Relaxed structures from a DFT study of these cases:
- a 2-atom Ru cluster on bare RuO2(110)
- a single Ru adatom on bare RuO2(110)
- a 3-atom Ru cluster on bare RuO2(110)
- a 4-atom Ru cluster on bare RuO2(110)
- a 5-atom Ru cluster on bare RuO2(110)
- a 6-atom Ru cluster on bare RuO2(110)

They can include metastable forms and reference structures, such as a clean host or a free molecule. Learned potentials proposed many of the starting structures, and made any amorphous part.

A slab (O72Ru42, net moment 5.8 μB), relaxed in RPBE with the first 36 atoms held:
114
Lattice="11.253 0 0 -4.1649 10.4539 0 0 0 27.3" pbc="T T F"
O 0 0 2
O 8.684 1.742 2
O 6.114 3.484 2
O 3.544 5.227 2
O 0.975 6.969 2
O -1.595 8.711 2
O 2.367 0.725 3.229
Ru 4.342 0.871 3.229
Ru 9.968 0.871 3.229
O 6.316 1.017 3.229
O -0.202 2.467 3.229
Ru 1.772 2.613 3.229
Ru 7.399 2.613 3.229
O 3.747 2.759 3.229
O 8.481 4.21 3.229
Ru -0.797 4.356 3.229
Ru 4.829 4.356 3.229
O 1.177 4.502 3.229
O 5.912 5.952 3.229
Ru 2.259 6.098 3.229
Ru 7.886 6.098 3.229
O -1.393 6.244 3.229
O 3.342 7.694 3.229
Ru -0.31 7.84 3.229
Ru 5.316 7.84 3.229
O 7.291 7.986 3.229
O 0.772 9.437 3.229
Ru -2.88 9.582 3.229
Ru 2.747 9.582 3.229
O 4.721 9.728 3.229
O 0 0 4.457
O 8.684 1.742 4.457
O 6.114 3.484 4.457
O 3.544 5.227 4.457
O 0.975 6.969 4.457
O -1.595 8.711 4.457
O 4.351 0.855 5.147
O 1.78 2.599 5.149
O -0.799 4.347 5.146
O 7.87 6.103 5.138
O 5.298 7.853 5.137
O 2.744 9.582 5.146
O 6.71 1.597 6.449
Ru 3.056 1.733 6.4
O 4.14 3.332 6.426
Ru 0.495 3.471 6.394
O 8.082 3.627 6.449
O 1.573 5.074 6.427
Ru 3.545 5.217 6.449
Ru 9.162 5.229 6.374
O 5.518 5.366 6.441
O -0.998 6.823 6.437
Ru 6.587 6.976 6.383
O 2.946 7.103 6.436
O 7.683 8.568 6.441
Ru 4.022 8.719 6.389
Ru 1.465 10.44 6.408
O 1.973 0.135 6.452
Ru 8.681 1.741 6.47
O -0.6 1.882 6.455
Ru 6.11 3.481 6.478
Ru 0.972 6.96 6.465
Ru -1.603 8.705 6.487
O 0.369 8.843 6.459
O 5.119 10.314 6.454
Ru -4.159 10.449 6.488
O -0.811 4.38 7.623
O 7.879 6.152 7.633
O 5.303 7.865 7.644
O 4.35 0.854 7.661
O 1.803 2.567 7.667
O 2.751 9.571 7.69
O 3.563 5.203 8.402
O 0.997 6.994 8.437
O 8.648 1.678 8.459
O 6.078 3.464 8.462
O -1.616 8.709 8.492
O -4.139 10.423 8.486
O -0.19 2.468 9.459
O 1.19 4.448 9.462
Ru 5.191 7.925 9.544
Ru 4.372 0.832 9.557
O 8.437 4.244 9.556
Ru -0.785 4.325 9.585
Ru 7.751 6.206 9.597
Ru 2.812 9.523 9.616
Ru 10.014 0.896 9.748
Ru 1.793 2.591 9.72
Ru 7.365 2.559 9.722
O 3.786 2.687 9.746
Ru 4.789 4.346 9.749
Ru 2.272 6.022 9.686
O 5.787 6.05 9.689
Ru -0.27 7.861 9.736
O 2.446 0.68 9.82
O 6.328 0.94 9.787
O -1.462 6.247 9.766
O 7.159 8.034 9.788
O 0.819 9.437 9.764
Ru -2.872 9.571 9.823
O 3.29 7.625 9.868
O 4.748 9.799 9.999
O 8.891 2 11.021
O 0.892 6.749 10.986
O 3.333 4.959 11.094
O -1.722 8.377 11.096
O 0.194 0.309 11.165
O 6.005 3.429 11.159
Ru 7.592 4.541 11.344
Ru -1.834 6.428 11.726
Ru 0.327 5.056 11.833
Ru 0.577 2.073 11.955
Ru 9.757 3.546 11.964
Ru 2.289 3.593 12.11

A slab (O72Ru42, net moment 9.5 μB), relaxed in r2SCAN+rVV10 with the first 36 atoms held:
114
Lattice="11.253 0 0 -4.1649 10.4539 0 0 0 27.3" pbc="T T F"
O 0 0 2
O 8.684 1.742 2
O 6.114 3.484 2
O 3.544 5.227 2
O 0.975 6.969 2
O -1.595 8.711 2
O 2.367 0.725 3.229
Ru 4.342 0.871 3.229
Ru 9.968 0.871 3.229
O 6.316 1.017 3.229
O -0.202 2.467 3.229
Ru 1.772 2.613 3.229
Ru 7.399 2.613 3.229
O 3.747 2.759 3.229
O 8.481 4.21 3.229
Ru -0.797 4.356 3.229
Ru 4.829 4.356 3.229
O 1.177 4.502 3.229
O 5.912 5.952 3.229
Ru 2.259 6.098 3.229
Ru 7.886 6.098 3.229
O -1.393 6.244 3.229
O 3.342 7.694 3.229
Ru -0.31 7.84 3.229
Ru 5.316 7.84 3.229
O 7.291 7.986 3.229
O 0.772 9.437 3.229
Ru -2.88 9.582 3.229
Ru 2.747 9.582 3.229
O 4.721 9.728 3.229
O 0 0 4.457
O 8.684 1.742 4.457
O 6.114 3.484 4.457
O 3.544 5.227 4.457
O 0.975 6.969 4.457
O -1.595 8.711 4.457
O 4.341 0.87 5.106
O 1.766 2.617 5.099
O -0.8 4.357 5.102
O 7.889 6.096 5.102
O 5.323 7.837 5.099
O 2.748 9.584 5.106
Ru 5.627 0 6.343
Ru 3.061 1.738 6.333
Ru 0.483 3.486 6.328
Ru -2.082 5.227 6.333
Ru 6.605 6.967 6.328
Ru 4.028 8.716 6.333
Ru 0 0 6.417
O 1.973 0.145 6.383
O 6.708 1.596 6.375
Ru 8.682 1.744 6.408
O -0.594 1.888 6.382
O 4.139 3.338 6.382
Ru 6.116 3.484 6.409
O 8.089 3.632 6.377
O 1.571 5.079 6.38
Ru 3.544 5.227 6.412
O 5.518 5.375 6.38
O -1 6.821 6.376
Ru 0.973 6.969 6.41
O 2.949 7.115 6.382
O 7.683 8.566 6.382
Ru -1.593 8.709 6.408
O 0.381 8.857 6.374
O 5.115 10.309 6.383
O 4.312 0.88 7.568
O 1.765 2.615 7.563
O -0.803 4.36 7.587
O 7.892 6.094 7.587
O 5.323 7.838 7.563
O 2.777 9.574 7.568
O 8.708 1.768 8.331
O 6.126 3.521 8.331
O 0.962 6.932 8.331
O -1.62 8.686 8.331
O 0 0 8.366
O 3.544 5.227 8.358
O 6.321 1.021 9.294
O 0.767 9.433 9.294
Ru 1.749 2.63 9.415
Ru -0.811 4.365 9.442
Ru 7.9 6.089 9.441
Ru 5.339 7.824 9.415
Ru 4.351 0.878 9.537
Ru 7.396 2.598 9.545
Ru -0.307 7.856 9.545
Ru 2.738 9.575 9.537
O 2.357 0.771 9.611
Ru 9.963 0.854 9.643
O -0.224 2.493 9.647
O 3.704 2.758 9.595
Ru 4.814 4.351 9.633
O 1.146 4.507 9.641
O 5.943 5.946 9.642
Ru 2.275 6.103 9.632
O 3.385 7.696 9.595
O 7.312 7.96 9.648
Ru -2.874 9.6 9.643
O 4.731 9.682 9.611
O 8.479 4.204 9.699
O -1.39 6.25 9.699
O 3.544 5.227 10.746
O 0 0 10.752
O 8.541 1.537 10.888
O 5.968 3.329 10.902
O 1.121 7.125 10.901
O -1.453 8.916 10.888
Ru 7.266 0.302 11.829
Ru 5.496 1.648 11.805
Ru 1.593 8.806 11.805
Ru -0.177 10.152 11.829
Ru 4.733 0.684 13.852
Ru 2.356 9.769 13.852

A slab (O72Ru42, net moment 6.7 μB), relaxed in RPBE with the first 36 atoms held:
114
Lattice="11.253 0 0 -4.1649 10.4539 0 0 0 27.3" pbc="T T F"
O 0 0 2
O 8.684 1.742 2
O 6.114 3.484 2
O 3.544 5.227 2
O 0.975 6.969 2
O -1.595 8.711 2
O 2.367 0.725 3.229
Ru 4.342 0.871 3.229
Ru 9.968 0.871 3.229
O 6.316 1.017 3.229
O -0.202 2.467 3.229
Ru 1.772 2.613 3.229
Ru 7.399 2.613 3.229
O 3.747 2.759 3.229
O 8.481 4.21 3.229
Ru -0.797 4.356 3.229
Ru 4.829 4.356 3.229
O 1.177 4.502 3.229
O 5.912 5.952 3.229
Ru 2.259 6.098 3.229
Ru 7.886 6.098 3.229
O -1.393 6.244 3.229
O 3.342 7.694 3.229
Ru -0.31 7.84 3.229
Ru 5.316 7.84 3.229
O 7.291 7.986 3.229
O 0.772 9.437 3.229
Ru -2.88 9.582 3.229
Ru 2.747 9.582 3.229
O 4.721 9.728 3.229
O 0 0 4.457
O 8.684 1.742 4.457
O 6.114 3.484 4.457
O 3.544 5.227 4.457
O 0.975 6.969 4.457
O -1.595 8.711 4.457
O 1.765 2.618 5.146
O -0.801 4.358 5.148
O 7.89 6.096 5.148
O 5.324 7.835 5.147
O 4.34 0.871 5.152
O 2.748 9.583 5.152
Ru 5.627 0 6.408
O 1.973 0.14 6.442
O 6.71 1.598 6.432
Ru 3.061 1.739 6.401
O -0.6 1.882 6.442
O 4.144 3.341 6.441
Ru 0.481 3.489 6.393
O 8.085 3.627 6.437
O 1.574 5.088 6.441
Ru -2.082 5.227 6.404
O 5.515 5.366 6.44
O -0.997 6.827 6.437
Ru 6.608 6.965 6.393
O 2.944 7.112 6.442
O 7.689 8.572 6.441
Ru 4.028 8.714 6.401
O 0.379 8.856 6.432
O 5.116 10.314 6.442
Ru 0 0 6.476
Ru 8.682 1.744 6.46
Ru 6.115 3.484 6.461
Ru 3.544 5.227 6.472
Ru 0.973 6.97 6.461
Ru -1.594 8.71 6.459
O 1.765 2.617 7.647
O 5.324 7.836 7.647
O 4.318 0.884 7.66
O -0.808 4.363 7.68
O 7.897 6.091 7.68
O 2.771 9.569 7.66
O 8.702 1.758 8.424
O 6.12 3.508 8.424
O 3.544 5.227 8.445
O 0.968 6.945 8.424
O -1.613 8.695 8.424
O 0 0 8.452
O 6.323 1.021 9.461
Ru 1.744 2.634 9.543
Ru 5.345 7.82 9.543
O 0.765 9.432 9.461
Ru -0.824 4.374 9.585
Ru 7.913 6.079 9.585
O 2.364 0.779 9.739
Ru 4.359 0.868 9.707
Ru 7.395 2.595 9.682
O 3.696 2.748 9.73
O 1.137 4.503 9.745
O 5.952 5.951 9.745
O 3.392 7.706 9.73
Ru -0.307 7.859 9.682
Ru 2.73 9.585 9.706
O 4.725 9.675 9.739
Ru 9.955 0.855 9.759
O -0.22 2.504 9.752
O 8.47 4.191 9.805
Ru 4.819 4.341 9.751
Ru 2.27 6.112 9.75
O -1.382 6.263 9.805
O 7.308 7.949 9.752
Ru -2.866 9.598 9.76
O 3.544 5.227 10.848
O 0.001 0 10.855
O 8.555 1.542 11.082
O 5.961 3.327 11.091
O 1.127 7.127 11.089
O -1.466 8.912 11.083
Ru 7.269 0.337 12.068
Ru 5.45 1.664 12.055
Ru 1.641 8.789 12.055
Ru -0.179 10.117 12.068
Ru 4.706 0.674 14.122
Ru 2.384 9.779 14.122
